Relaxed structures from a DFT study of an adlayer of CH3CH(CH3)O on Al-terminated Al3Ti(110)

They can include metastable forms and reference structures, such as a clean host or a free molecule. Learned potentials proposed many of the starting structures, and made any amorphous part.

A slab (Al66C12H28O4Ti18), relaxed in rev-vdW-DF2 with the first 48 atoms held:
128
Lattice="10.842 0 0 -2.7105 12.9145 0 0 0 27.5" pbc="T T F"
Al 1.355 2.152 6
Al 4.066 2.152 6
Al 6.776 2.152 6
Al 9.487 2.152 6
Al -1.355 6.457 6
Al 1.355 6.457 6
Al 4.066 6.457 6
Al 6.776 6.457 6
Al -1.355 10.762 6
Al 1.355 10.762 6
Al 4.066 10.762 6
Al 6.776 10.762 6
Al 0 0 7.355
Ti 2.711 0 7.355
Al 5.421 0 7.355
Ti 8.132 0 7.355
Ti 0 4.305 7.355
Al 2.71 4.305 7.355
Ti 5.421 4.305 7.355
Al 8.132 4.305 7.355
Al 0 8.61 7.355
Ti 2.711 8.61 7.355
Al 5.421 8.61 7.355
Ti 8.131 8.61 7.355
Al 1.355 2.152 8.71
Al 4.066 2.152 8.71
Al 6.776 2.152 8.71
Al 9.487 2.152 8.71
Al -1.355 6.457 8.71
Al 1.355 6.457 8.71
Al 4.066 6.457 8.71
Al 6.776 6.457 8.71
Al -1.355 10.762 8.71
Al 1.355 10.762 8.71
Al 4.066 10.762 8.71
Al 6.776 10.762 8.71
Ti 0 0 10.066
Al 2.711 0 10.066
Ti 5.421 0 10.066
Al 8.132 0 10.066
Al 0 4.305 10.066
Ti 2.71 4.305 10.066
Al 5.421 4.305 10.066
Ti 8.132 4.305 10.066
Ti 0 8.61 10.066
Al 2.711 8.61 10.066
Ti 5.421 8.61 10.066
Al 8.131 8.61 10.066
Al 1.343 2.157 11.412
Al 4.076 2.158 11.415
Al 6.793 2.152 11.417
Al 9.471 2.152 11.414
Al -1.348 6.461 11.415
Al 1.348 6.466 11.421
Al 4.07 6.468 11.417
Al 6.774 6.464 11.422
Al -1.341 10.77 11.416
Al 1.341 10.772 11.416
Al 4.054 10.766 11.412
Al 6.788 10.764 11.41
Ti 2.71 0.045 12.73
Ti 0.007 4.293 12.729
Ti 5.418 4.288 12.726
Ti 5.422 12.867 12.735
Al 0.002 8.634 12.825
Ti 2.715 8.63 12.751
Ti 8.13 8.619 12.76
Al 8.13 4.309 12.916
Al 5.421 8.625 12.864
Al 0.001 0.005 13.017
Al 5.42 0.008 13.013
Al 2.712 4.322 12.99
Al 1.369 2.172 14.072
Al 4.058 2.182 14.077
Al 6.725 2.207 14.106
Al 9.544 2.214 14.095
Al 1.424 6.542 14.082
Al 4.035 6.511 14.09
Al 6.807 6.513 14.109
Al 9.428 6.535 14.072
Al -1.414 10.696 14.094
Al 1.414 10.689 14.093
Al 4.077 10.745 14.071
Al 6.766 10.742 14.069
O -0.002 6.296 15.3
O 8.139 2.077 15.392
O 5.409 6.401 15.389
O 0 10.872 15.374
H 0.24 12.806 16.099
H 8.51 0.227 16.262
C 0.042 11.798 16.512
H -2.105 12.124 16.517
H 6.1 0.755 16.552
C 8.214 1.243 16.591
H 4.436 8.544 16.681
H 0.782 4.235 16.78
C -0.043 6.239 16.757
C 5.345 6.577 16.834
H 6.211 8.563 16.826
H -0.546 8.344 16.898
H 2.136 11.357 16.882
H 10.257 1.859 16.995
H 1.992 5.53 16.971
H -1.061 5.894 17.015
H 1.194 7.99 17.036
C 6.846 1.177 17.244
H 6.56 4.807 17.15
C 0.97 5.216 17.241
H 4.406 6.087 17.154
H 7.468 6.347 17.166
C 5.293 8.059 17.173
C -1.308 11.799 17.206
C 0.187 7.635 17.312
C 1.181 11.391 17.43
C 9.281 1.819 17.507
C 6.526 5.86 17.468
H 6.51 2.181 17.55
H -1.557 10.794 17.581
H 9.01 2.841 17.818
H 0.996 10.398 17.868
H 6.885 0.533 18.136
H -1.29 12.498 18.057
H 1.284 12.123 18.247
H 0.918 5.115 18.336
H 5.202 8.201 18.261
H 9.393 1.193 18.406
H 0.103 7.634 18.41
H 6.455 5.901 18.566

A slab (Al66C12H28O4Ti18), relaxed in rev-vdW-DF2 with the first 48 atoms held:
128
Lattice="10.842 0 0 -2.7105 12.9145 0 0 0 27.5" pbc="T T F"
Al 1.355 2.152 6
Al 4.066 2.152 6
Al 6.776 2.152 6
Al 9.487 2.152 6
Al -1.355 6.457 6
Al 1.355 6.457 6
Al 4.066 6.457 6
Al 6.776 6.457 6
Al -1.355 10.762 6
Al 1.355 10.762 6
Al 4.066 10.762 6
Al 6.776 10.762 6
Al 0 0 7.355
Ti 2.711 0 7.355
Al 5.421 0 7.355
Ti 8.132 0 7.355
Ti 0 4.305 7.355
Al 2.71 4.305 7.355
Ti 5.421 4.305 7.355
Al 8.132 4.305 7.355
Al 0 8.61 7.355
Ti 2.711 8.61 7.355
Al 5.421 8.61 7.355
Ti 8.131 8.61 7.355
Al 1.355 2.152 8.71
Al 4.066 2.152 8.71
Al 6.776 2.152 8.71
Al 9.487 2.152 8.71
Al -1.355 6.457 8.71
Al 1.355 6.457 8.71
Al 4.066 6.457 8.71
Al 6.776 6.457 8.71
Al -1.355 10.762 8.71
Al 1.355 10.762 8.71
Al 4.066 10.762 8.71
Al 6.776 10.762 8.71
Ti 0 0 10.066
Al 2.711 0 10.066
Ti 5.421 0 10.066
Al 8.132 0 10.066
Al 0 4.305 10.066
Ti 2.71 4.305 10.066
Al 5.421 4.305 10.066
Ti 8.132 4.305 10.066
Ti 0 8.61 10.066
Al 2.711 8.61 10.066
Ti 5.421 8.61 10.066
Al 8.131 8.61 10.066
Al 6.79 2.143 11.415
Al 9.475 2.143 11.414
Al 1.345 2.155 11.411
Al 4.076 2.153 11.414
Al 4.056 6.447 11.423
Al 6.776 6.44 11.424
Al 9.484 6.444 11.41
Al 1.367 6.453 11.412
Al -1.338 10.764 11.416
Al 1.341 10.768 11.411
Al 4.053 10.762 11.421
Al 6.788 10.758 11.419
Ti 2.719 8.629 12.727
Ti 8.123 8.606 12.725
Ti 5.421 12.88 12.726
Ti 2.711 0.053 12.758
Ti 0 4.309 12.759
Ti 5.421 4.292 12.757
Al 8.13 4.277 12.823
Al 2.711 4.293 12.857
Al 0.002 8.614 12.899
Al 5.429 0.011 12.995
Al 10.836 0.006 13.006
Al 5.423 8.601 13.009
Al 1.359 2.191 14.073
Al 4.056 2.19 14.078
Al 6.715 2.221 14.089
Al 9.549 2.228 14.084
Al 1.294 6.394 14.065
Al 4.135 6.39 14.092
Al 6.781 6.424 14.135
Al -1.354 6.458 14.111
Al -1.446 10.707 14.077
Al 1.44 10.716 14.071
Al 6.762 10.741 14.084
Al 4.087 10.756 14.084
O 2.694 6.575 15.316
O 0.002 10.959 15.277
O 8.131 1.998 15.356
O 8.159 6.302 15.474
H 8.385 0.073 16.1
H 8.439 4.347 16.12
H 6.037 0.742 16.52
C 8.182 1.084 16.503
C 8.256 5.339 16.573
H 6.117 5.02 16.67
C 0.04 10.994 16.737
H 2.041 0.125 16.792
H 2.095 4.446 16.818
C 2.616 6.551 16.773
H 10.276 1.535 16.861
H -0.474 5.722 16.866
H 3.394 8.566 16.931
H 0.428 8.866 16.852
H -1.955 11.809 16.95
H 3.836 4.772 16.992
H 1.587 6.87 17.022
H -1.294 9.305 16.986
H 1.077 11.274 17.002
H 4.633 7.292 17.053
C 6.835 1.082 17.201
C -0.919 12.063 17.232
C 2.832 5.129 17.268
C 6.944 5.315 17.335
C 3.602 7.562 17.332
C -0.272 9.604 17.271
C 9.322 1.508 17.413
C 9.434 5.726 17.451
H 6.581 2.09 17.567
H 9.136 2.508 17.836
H 6.727 6.308 17.759
H 9.285 6.731 17.876
H 6.861 0.394 18.06
H 9.429 0.791 18.241
H 6.995 4.588 18.161
H 9.55 5.007 18.278
H -0.87 12.142 18.329
H 2.733 5.085 18.364
H 3.538 7.593 18.43
H -0.192 9.584 18.369

A slab (Al66C12H28O4Ti18), relaxed in rev-vdW-DF2 with the first 48 atoms held:
128
Lattice="10.842 0 0 -2.7105 12.9145 0 0 0 27.5" pbc="T T F"
Al 1.355 2.152 6
Al 4.066 2.152 6
Al 6.776 2.152 6
Al 9.487 2.152 6
Al -1.355 6.457 6
Al 1.355 6.457 6
Al 4.066 6.457 6
Al 6.776 6.457 6
Al -1.355 10.762 6
Al 1.355 10.762 6
Al 4.066 10.762 6
Al 6.776 10.762 6
Al 0 0 7.355
Ti 2.711 0 7.355
Al 5.421 0 7.355
Ti 8.132 0 7.355
Ti 0 4.305 7.355
Al 2.71 4.305 7.355
Ti 5.421 4.305 7.355
Al 8.132 4.305 7.355
Al 0 8.61 7.355
Ti 2.711 8.61 7.355
Al 5.421 8.61 7.355
Ti 8.131 8.61 7.355
Al 1.355 2.152 8.71
Al 4.066 2.152 8.71
Al 6.776 2.152 8.71
Al 9.487 2.152 8.71
Al -1.355 6.457 8.71
Al 1.355 6.457 8.71
Al 4.066 6.457 8.71
Al 6.776 6.457 8.71
Al -1.355 10.762 8.71
Al 1.355 10.762 8.71
Al 4.066 10.762 8.71
Al 6.776 10.762 8.71
Ti 0 0 10.066
Al 2.711 0 10.066
Ti 5.421 0 10.066
Al 8.132 0 10.066
Al 0 4.305 10.066
Ti 2.71 4.305 10.066
Al 5.421 4.305 10.066
Ti 8.132 4.305 10.066
Ti 0 8.61 10.066
Al 2.711 8.61 10.066
Ti 5.421 8.61 10.066
Al 8.131 8.61 10.066
Al 1.343 2.158 11.413
Al 4.075 2.158 11.415
Al 6.792 2.152 11.416
Al 9.47 2.154 11.414
Al -1.35 6.462 11.412
Al 1.349 6.467 11.421
Al 4.071 6.466 11.415
Al 6.772 6.462 11.423
Al -1.342 10.771 11.416
Al 1.341 10.772 11.416
Al 4.053 10.766 11.415
Al 6.788 10.764 11.412
Ti 2.709 0.048 12.73
Ti 0.006 4.294 12.726
Ti 5.416 4.286 12.727
Ti 5.421 12.869 12.736
Al 0 8.636 12.826
Ti 2.713 8.631 12.752
Ti 8.129 8.62 12.76
Al 8.129 4.311 12.912
Al 5.42 8.625 12.866
Al -0.001 0.007 13.019
Al 5.42 0.009 13.015
Al 2.71 4.323 12.989
Al 1.365 2.177 14.074
Al 4.057 2.183 14.077
Al 6.728 2.206 14.107
Al 9.54 2.216 14.098
Al 1.413 6.537 14.086
Al 4.022 6.521 14.075
Al 6.817 6.526 14.101
Al 9.434 6.528 14.07
Al -1.415 10.699 14.094
Al 1.413 10.691 14.093
Al 4.078 10.745 14.076
Al 6.764 10.742 14.074
O -0.008 6.309 15.315
O 8.138 2.108 15.402
O 5.407 6.352 15.354
O -0.002 10.883 15.373
H 0.224 12.827 16.078
H 8.507 0.267 16.292
C 0.036 11.821 16.502
H -2.114 12.129 16.512
H 6.098 0.804 16.581
C 8.213 1.287 16.61
C -0.065 6.29 16.772
C 5.307 6.298 16.805
H 0.893 4.348 16.855
H 6.888 4.817 16.926
H 3.983 8.019 16.871
H -0.708 8.36 16.856
H 2.135 11.404 16.87
H 10.257 1.909 17.003
H 4.503 5.57 17.025
H 2.009 5.729 17.038
H -1.062 5.886 17.027
H 1.05 8.126 17.011
H 5.708 8.405 17.09
H 7.427 6.505 17.18
C -1.312 11.819 17.201
C 6.847 1.232 17.267
C 1.006 5.349 17.297
C 0.067 7.712 17.292
C 4.922 7.672 17.332
C 6.616 5.784 17.378
C 1.181 11.436 17.422
C 9.283 1.873 17.517
H 6.514 2.24 17.562
H -1.55 10.816 17.589
H 9.012 2.897 17.819
H 1.007 10.448 17.874
H -1.297 12.528 18.043
H 6.886 0.598 18.166
H 1.281 12.18 18.227
H 9.397 1.256 18.422
H 0.941 5.268 18.392
H 4.788 7.642 18.424
H -0.024 7.735 18.389
H 6.53 5.654 18.468

A slab (Al66C12H28O4Ti18), relaxed in rev-vdW-DF2 with the first 48 atoms held:
128
Lattice="10.842 0 0 -2.7105 12.9145 0 0 0 27.5" pbc="T T F"
Al 1.355 2.152 6
Al 4.066 2.152 6
Al 6.776 2.152 6
Al 9.487 2.152 6
Al -1.355 6.457 6
Al 1.355 6.457 6
Al 4.066 6.457 6
Al 6.776 6.457 6
Al -1.355 10.762 6
Al 1.355 10.762 6
Al 4.066 10.762 6
Al 6.776 10.762 6
Al 0 0 7.355
Ti 2.711 0 7.355
Al 5.421 0 7.355
Ti 8.132 0 7.355
Ti 0 4.305 7.355
Al 2.71 4.305 7.355
Ti 5.421 4.305 7.355
Al 8.132 4.305 7.355
Al 0 8.61 7.355
Ti 2.711 8.61 7.355
Al 5.421 8.61 7.355
Ti 8.131 8.61 7.355
Al 1.355 2.152 8.71
Al 4.066 2.152 8.71
Al 6.776 2.152 8.71
Al 9.487 2.152 8.71
Al -1.355 6.457 8.71
Al 1.355 6.457 8.71
Al 4.066 6.457 8.71
Al 6.776 6.457 8.71
Al -1.355 10.762 8.71
Al 1.355 10.762 8.71
Al 4.066 10.762 8.71
Al 6.776 10.762 8.71
Ti 0 0 10.066
Al 2.711 0 10.066
Ti 5.421 0 10.066
Al 8.132 0 10.066
Al 0 4.305 10.066
Ti 2.71 4.305 10.066
Al 5.421 4.305 10.066
Ti 8.132 4.305 10.066
Ti 0 8.61 10.066
Al 2.711 8.61 10.066
Ti 5.421 8.61 10.066
Al 8.131 8.61 10.066
Al 6.794 2.149 11.413
Al 9.471 2.145 11.415
Al 1.341 2.152 11.418
Al 4.078 2.155 11.424
Al -1.343 6.46 11.41
Al 1.344 6.467 11.421
Al 4.066 6.474 11.425
Al 6.776 6.471 11.414
Al -1.342 10.767 11.417
Al 1.342 10.771 11.415
Al 4.055 10.765 11.411
Al 6.787 10.763 11.407
Ti 2.708 0.032 12.726
Ti 0.009 4.293 12.734
Ti 5.413 4.31 12.731
Al 0.002 8.631 12.819
Ti 2.717 8.625 12.754
Al 5.421 8.629 12.843
Ti 8.127 8.609 12.755
Ti 5.421 12.861 12.768
Al 8.134 4.299 12.902
Al 2.713 4.313 13.009
Al -2.7 12.907 13.005
Al 2.696 12.903 12.999
Al 1.38 2.157 14.078
Al 4.047 2.168 14.091
Al 6.674 2.213 14.058
Al 9.578 2.203 14.076
Al 1.439 6.542 14.083
Al 4.076 6.483 14.135
Al 6.773 6.455 14.118
Al 9.414 6.537 14.058
Al -1.412 10.677 14.097
Al 1.409 10.68 14.098
Al 4.069 10.723 14.072
Al 6.775 10.721 14.064
O 8.112 1.885 15.241
O -0.012 6.296 15.278
O -0.001 10.847 15.383
O 5.444 6.672 15.48
H 5.647 8.665 16.039
H -0.113 12.797 16.098
C 5.517 7.681 16.537
C -0.017 11.777 16.518
H 3.37 7.906 16.65
H 2.149 11.914 16.614
H 6.322 12.735 16.649
C 8.017 1.731 16.692
C -0.097 6.233 16.734
H 0.758 4.242 16.782
H 7.651 7.415 16.802
H -2.155 11.53 16.798
H 7.027 1.274 16.877
H 7.291 3.762 16.934
H -0.66 8.32 16.863
H 10.105 1.216 16.96
H 1.944 5.553 17.003
H -1.117 5.87 16.957
H 9.057 3.573 17.136
H 1.081 8.02 17.071
C 9.108 0.789 17.166
C 0.92 5.227 17.246
C 8.079 3.107 17.337
C 0.077 7.632 17.303
C 4.217 7.682 17.318
C 1.297 11.663 17.269
C 6.729 7.392 17.406
C -1.225 11.473 17.386
H 1.441 10.641 17.654
H 4.05 6.703 17.794
H -1.151 10.466 17.824
H 6.638 6.4 17.878
H 4.245 8.455 18.102
H 1.305 12.364 18.118
H 6.822 8.153 18.196
H -1.295 12.208 18.203
H 9.023 0.621 18.251
H 0.84 5.127 18.34
H 7.948 3.028 18.427
H -0.052 7.623 18.397

A slab (Al66C15H35O5Ti18), relaxed in rev-vdW-DF2 with the first 48 atoms held:
139
Lattice="10.842 0 0 -2.7105 12.9145 0 0 0 27.5" pbc="T T F"
Al 1.355 2.152 6
Al 4.066 2.152 6
Al 6.776 2.152 6
Al 9.487 2.152 6
Al -1.355 6.457 6
Al 1.355 6.457 6
Al 4.066 6.457 6
Al 6.776 6.457 6
Al -1.355 10.762 6
Al 1.355 10.762 6
Al 4.066 10.762 6
Al 6.776 10.762 6
Al 0 0 7.355
Ti 2.711 0 7.355
Al 5.421 0 7.355
Ti 8.132 0 7.355
Ti 0 4.305 7.355
Al 2.71 4.305 7.355
Ti 5.421 4.305 7.355
Al 8.132 4.305 7.355
Al 0 8.61 7.355
Ti 2.711 8.61 7.355
Al 5.421 8.61 7.355
Ti 8.131 8.61 7.355
Al 1.355 2.152 8.71
Al 4.066 2.152 8.71
Al 6.776 2.152 8.71
Al 9.487 2.152 8.71
Al -1.355 6.457 8.71
Al 1.355 6.457 8.71
Al 4.066 6.457 8.71
Al 6.776 6.457 8.71
Al -1.355 10.762 8.71
Al 1.355 10.762 8.71
Al 4.066 10.762 8.71
Al 6.776 10.762 8.71
Ti 0 0 10.066
Al 2.711 0 10.066
Ti 5.421 0 10.066
Al 8.132 0 10.066
Al 0 4.305 10.066
Ti 2.71 4.305 10.066
Al 5.421 4.305 10.066
Ti 8.132 4.305 10.066
Ti 0 8.61 10.066
Al 2.711 8.61 10.066
Ti 5.421 8.61 10.066
Al 8.131 8.61 10.066
Al 1.361 2.15 11.403
Al 4.078 2.139 11.402
Al 6.765 2.145 11.401
Al 9.48 2.157 11.408
Al 1.352 6.434 11.422
Al 4.067 6.437 11.409
Al 6.792 6.455 11.41
Al 9.476 6.456 11.424
Al -1.358 10.787 11.425
Al 1.363 10.761 11.43
Al 4.058 10.764 11.423
Al 6.782 10.79 11.421
Ti 5.419 4.304 12.697
Ti 2.712 8.577 12.719
Al 0 0.032 12.84
Ti 2.709 0.03 12.764
Ti 8.137 0.033 12.758
Ti 0.003 4.268 12.774
Ti 8.132 8.64 12.751
Al 2.714 12.909 12.823
Al 2.722 4.282 12.857
Al 8.123 4.303 12.884
Al 0.015 8.623 13.072
Al 5.409 8.633 13.074
Al 6.685 6.381 14.046
Al 1.354 2.14 14.06
Al 4.061 2.136 14.104
Al 9.491 2.139 14.069
Al 6.8 2.162 14.09
Al -1.274 6.383 14.077
Al 1.369 6.417 14.141
Al 4.059 6.423 14.112
Al -1.358 10.812 14.136
Al 6.777 10.83 14.129
Al 1.299 10.869 14.109
Al 4.127 10.881 14.093
O 8.108 6.766 15.241
O 5.444 2.078 15.438
O 2.722 10.666 15.382
O 2.734 6.186 15.505
O 8.122 11.024 15.503
H 0.235 0.117 15.988
H 2.879 4.162 15.956
H 2.947 8.678 15.967
H 5.872 0.215 16.257
C 2.795 5.123 16.507
H 0.64 9.449 16.531
C 2.792 9.66 16.451
C 8.179 12.076 16.521
H 3.453 0.71 16.6
C 5.56 1.216 16.615
H 5.924 7.458 16.618
H 7.042 8.85 16.615
H 6.028 12.352 16.557
H 0.642 4.951 16.672
C 8.042 6.946 16.694
H -1.369 8.546 16.737
H 4.946 5.251 16.751
H 4.908 9.991 16.758
H -0.634 6.925 16.889
H -0.563 11.715 16.883
H 7.592 1.881 16.993
C 6.867 7.846 17.032
H 7.894 5.937 17.126
C -1.495 7.545 17.177
C 1.484 9.642 17.212
C 4.208 1.107 17.296
C 1.515 5.117 17.322
C 3.975 9.985 17.34
C 6.857 12.164 17.258
C 4.034 5.322 17.364
C 6.63 1.799 17.524
C -1.501 11.781 17.451
H 3.871 2.094 17.651
H 1.314 10.603 17.724
H 3.85 10.975 17.808
H 6.657 11.233 17.812
H 6.333 2.803 17.866
H 1.394 6.071 17.859
H 4.006 6.307 17.856
H 9.598 0.082 17.977
H 1.5 8.841 17.968
H -1.662 10.828 17.98
H 1.543 4.301 18.062
H 4.086 4.545 18.143
H 6.756 7.928 18.125
H 4.073 9.228 18.134
H 4.271 0.428 18.161
H -1.394 12.584 18.197
H -1.501 7.64 18.274
H 6.78 1.155 18.405

A slab (Al66C15H35O5Ti18), relaxed in rev-vdW-DF2 with the first 48 atoms held:
139
Lattice="10.842 0 0 -2.7105 12.9145 0 0 0 27.5" pbc="T T F"
Al 1.355 2.152 6
Al 4.066 2.152 6
Al 6.776 2.152 6
Al 9.487 2.152 6
Al -1.355 6.457 6
Al 1.355 6.457 6
Al 4.066 6.457 6
Al 6.776 6.457 6
Al -1.355 10.762 6
Al 1.355 10.762 6
Al 4.066 10.762 6
Al 6.776 10.762 6
Al 0 0 7.355
Ti 2.711 0 7.355
Al 5.421 0 7.355
Ti 8.132 0 7.355
Ti 0 4.305 7.355
Al 2.71 4.305 7.355
Ti 5.421 4.305 7.355
Al 8.132 4.305 7.355
Al 0 8.61 7.355
Ti 2.711 8.61 7.355
Al 5.421 8.61 7.355
Ti 8.131 8.61 7.355
Al 1.355 2.152 8.71
Al 4.066 2.152 8.71
Al 6.776 2.152 8.71
Al 9.487 2.152 8.71
Al -1.355 6.457 8.71
Al 1.355 6.457 8.71
Al 4.066 6.457 8.71
Al 6.776 6.457 8.71
Al -1.355 10.762 8.71
Al 1.355 10.762 8.71
Al 4.066 10.762 8.71
Al 6.776 10.762 8.71
Ti 0 0 10.066
Al 2.711 0 10.066
Ti 5.421 0 10.066
Al 8.132 0 10.066
Al 0 4.305 10.066
Ti 2.71 4.305 10.066
Al 5.421 4.305 10.066
Ti 8.132 4.305 10.066
Ti 0 8.61 10.066
Al 2.711 8.61 10.066
Ti 5.421 8.61 10.066
Al 8.131 8.61 10.066
Al 4.079 2.139 11.401
Al 6.765 2.143 11.403
Al 1.361 2.151 11.405
Al 9.481 2.154 11.408
Al 1.352 6.435 11.42
Al 4.065 6.437 11.411
Al 6.792 6.453 11.408
Al 9.474 6.454 11.426
Al -1.358 10.787 11.423
Al 1.364 10.763 11.426
Al 4.058 10.766 11.425
Al 6.782 10.79 11.421
Ti 5.417 4.3 12.696
Ti 2.71 8.582 12.716
Ti 8.132 8.64 12.743
Al 0 0.034 12.842
Ti 2.71 0.034 12.763
Ti 8.136 0.032 12.763
Ti 0.001 4.266 12.772
Al 2.714 12.912 12.827
Al 2.72 4.282 12.861
Al 8.121 4.291 12.877
Al 0.012 8.625 13.078
Al 5.409 8.636 13.077
Al 6.678 6.379 14.035
Al 1.353 2.14 14.065
Al 9.488 2.14 14.07
Al 4.06 2.152 14.105
Al 6.791 2.156 14.105
Al -1.271 6.38 14.077
Al 1.361 6.416 14.132
Al 4.063 6.428 14.113
Al -1.351 10.821 14.128
Al 6.779 10.818 14.129
Al 1.301 10.873 14.1
Al 4.127 10.874 14.098
O 8.099 6.707 15.232
O 2.717 10.648 15.379
O 5.428 2.08 15.456
O 2.727 6.226 15.49
O 8.135 11.004 15.494
H 2.686 8.634 15.922
H -0.017 0.106 16.007
H 2.883 4.234 16.062
H 5.493 0.146 16.223
C 2.715 9.617 16.427
C 8.126 12.041 16.528
C 5.448 1.181 16.612
C 2.785 5.225 16.552
H 4.879 9.576 16.597
H 0.632 5.059 16.688
C 7.977 6.799 16.685
H 8.874 8.764 16.725
H 0.562 9.692 16.66
H -0.561 12.013 16.722
H 5.971 11.996 16.729
H 3.284 1.208 16.775
H 7.601 1.369 16.831
H 7.346 4.73 16.84
H 4.929 5.422 16.8
H 6.962 7.201 16.871
H -0.814 7.423 16.985
H 9.092 4.982 17.082
C 9.009 7.783 17.203
C 3.993 9.73 17.235
C 1.491 5.264 17.346
C 8.095 5.405 17.282
C 1.471 9.785 17.276
C 4.169 1.376 17.407
C 6.689 1.477 17.438
C 4.012 5.494 17.407
C -1.453 11.927 17.36
C 6.867 11.896 17.361
H 4.068 10.721 17.709
H 4.123 2.4 17.811
H 6.65 2.504 17.833
H 1.355 6.251 17.817
H 3.958 6.502 17.849
H 1.463 10.771 17.768
H 6.844 10.912 17.857
H -1.42 10.962 17.89
H 4.006 8.963 18.026
H 1.506 4.498 18.136
H 1.436 9.005 18.053
H -1.418 12.737 18.105
H 6.83 12.68 18.133
H 4.13 0.667 18.248
H 4.083 4.759 18.223
H 6.757 0.778 18.286
H 8.912 7.901 18.294
H 7.939 5.438 18.372

A slab (Al66C15H35O5Ti18), relaxed in rev-vdW-DF2 with the first 48 atoms held:
139
Lattice="10.842 0 0 -2.7105 12.9145 0 0 0 27.5" pbc="T T F"
Al 1.355 2.152 6
Al 4.066 2.152 6
Al 6.776 2.152 6
Al 9.487 2.152 6
Al -1.355 6.457 6
Al 1.355 6.457 6
Al 4.066 6.457 6
Al 6.776 6.457 6
Al -1.355 10.762 6
Al 1.355 10.762 6
Al 4.066 10.762 6
Al 6.776 10.762 6
Al 0 0 7.355
Ti 2.711 0 7.355
Al 5.421 0 7.355
Ti 8.132 0 7.355
Ti 0 4.305 7.355
Al 2.71 4.305 7.355
Ti 5.421 4.305 7.355
Al 8.132 4.305 7.355
Al 0 8.61 7.355
Ti 2.711 8.61 7.355
Al 5.421 8.61 7.355
Ti 8.131 8.61 7.355
Al 1.355 2.152 8.71
Al 4.066 2.152 8.71
Al 6.776 2.152 8.71
Al 9.487 2.152 8.71
Al -1.355 6.457 8.71
Al 1.355 6.457 8.71
Al 4.066 6.457 8.71
Al 6.776 6.457 8.71
Al -1.355 10.762 8.71
Al 1.355 10.762 8.71
Al 4.066 10.762 8.71
Al 6.776 10.762 8.71
Ti 0 0 10.066
Al 2.711 0 10.066
Ti 5.421 0 10.066
Al 8.132 0 10.066
Al 0 4.305 10.066
Ti 2.71 4.305 10.066
Al 5.421 4.305 10.066
Ti 8.132 4.305 10.066
Ti 0 8.61 10.066
Al 2.711 8.61 10.066
Ti 5.421 8.61 10.066
Al 8.131 8.61 10.066
Al 1.354 2.148 11.42
Al 4.069 2.139 11.427
Al 6.772 2.145 11.406
Al 9.489 2.153 11.414
Al 1.349 6.449 11.408
Al 4.071 6.446 11.412
Al 6.788 6.454 11.406
Al 9.473 6.458 11.411
Al -1.35 10.774 11.413
Al 1.365 10.754 11.424
Al 4.057 10.754 11.413
Al 6.773 10.773 11.407
Ti 0.001 4.32 12.73
Ti 5.409 4.307 12.718
Ti 8.133 8.632 12.7
Al 0.004 0.007 12.827
Ti 2.713 8.577 12.766
Ti 0.001 12.896 12.758
Al 2.713 12.891 12.833
Ti 5.428 12.911 12.752
Al 8.129 4.298 12.907
Al 2.705 4.28 12.987
Al -0.017 8.592 13.021
Al 5.439 8.577 13.022
Al 1.403 2.081 14.092
Al 4.014 2.075 14.101
Al 6.824 2.086 14.06
Al 9.441 2.087 14.087
Al -1.32 6.412 14.1
Al 1.359 6.434 14.054
Al 4.052 6.41 14.065
Al 6.707 6.368 14.076
Al -1.361 10.774 14.125
Al 1.287 10.825 14.086
Al 4.167 10.834 14.056
Al 6.796 10.763 14.11
O 2.754 10.404 15.25
O 5.443 2.271 15.34
O -0.003 2.345 15.361
O 8.087 6.531 15.384
O 8.129 10.904 15.509
H 7.974 12.894 16.064
H 7.397 8.279 16.265
H -0.983 8.248 16.438
H 3.876 8.184 16.44
H 1.732 3.997 16.523
H 0.153 4.805 16.56
C 7.903 7.346 16.583
H 1.398 8.453 16.559
H 4.956 9.597 16.556
C 8.083 11.913 16.563
C 2.828 10.062 16.675
H -0.602 12.102 16.692
H 6.528 0.361 16.825
C 5.558 2.298 16.789
C 0.036 2.659 16.784
H 8.88 3.475 16.859
H 4.289 4.048 16.927
C 4.021 9.158 16.936
H 0.667 10.052 16.88
H 5.944 11.723 16.854
H 6.486 2.857 17.009
C 0.742 3.987 17.003
H 4.76 0.311 17.069
H 6.052 6.32 17.069
C 1.529 9.405 17.098
H 8.952 1.712 17.15
H 3.44 2.493 17.176
C -1.588 7.696 17.173
H 2.961 11.018 17.213
C 5.679 0.873 17.305
H 0.617 1.849 17.265
C 9.462 2.669 17.337
C -1.459 11.883 17.349
C 4.373 3.045 17.374
C 6.872 11.653 17.443
C 7.011 6.578 17.546
H -1.042 6.787 17.473
H -1.315 10.894 17.813
H 7.504 5.645 17.864
H 6.932 10.648 17.893
H 4.132 8.993 18.02
H 0.871 4.176 18.081
H -1.716 8.335 18.061
H 1.541 9.2 18.18
H -1.478 12.639 18.151
H 6.82 12.395 18.255
H 5.83 0.862 18.397
H 9.48 2.85 18.423
H 6.798 7.186 18.439
H 4.486 3.15 18.465
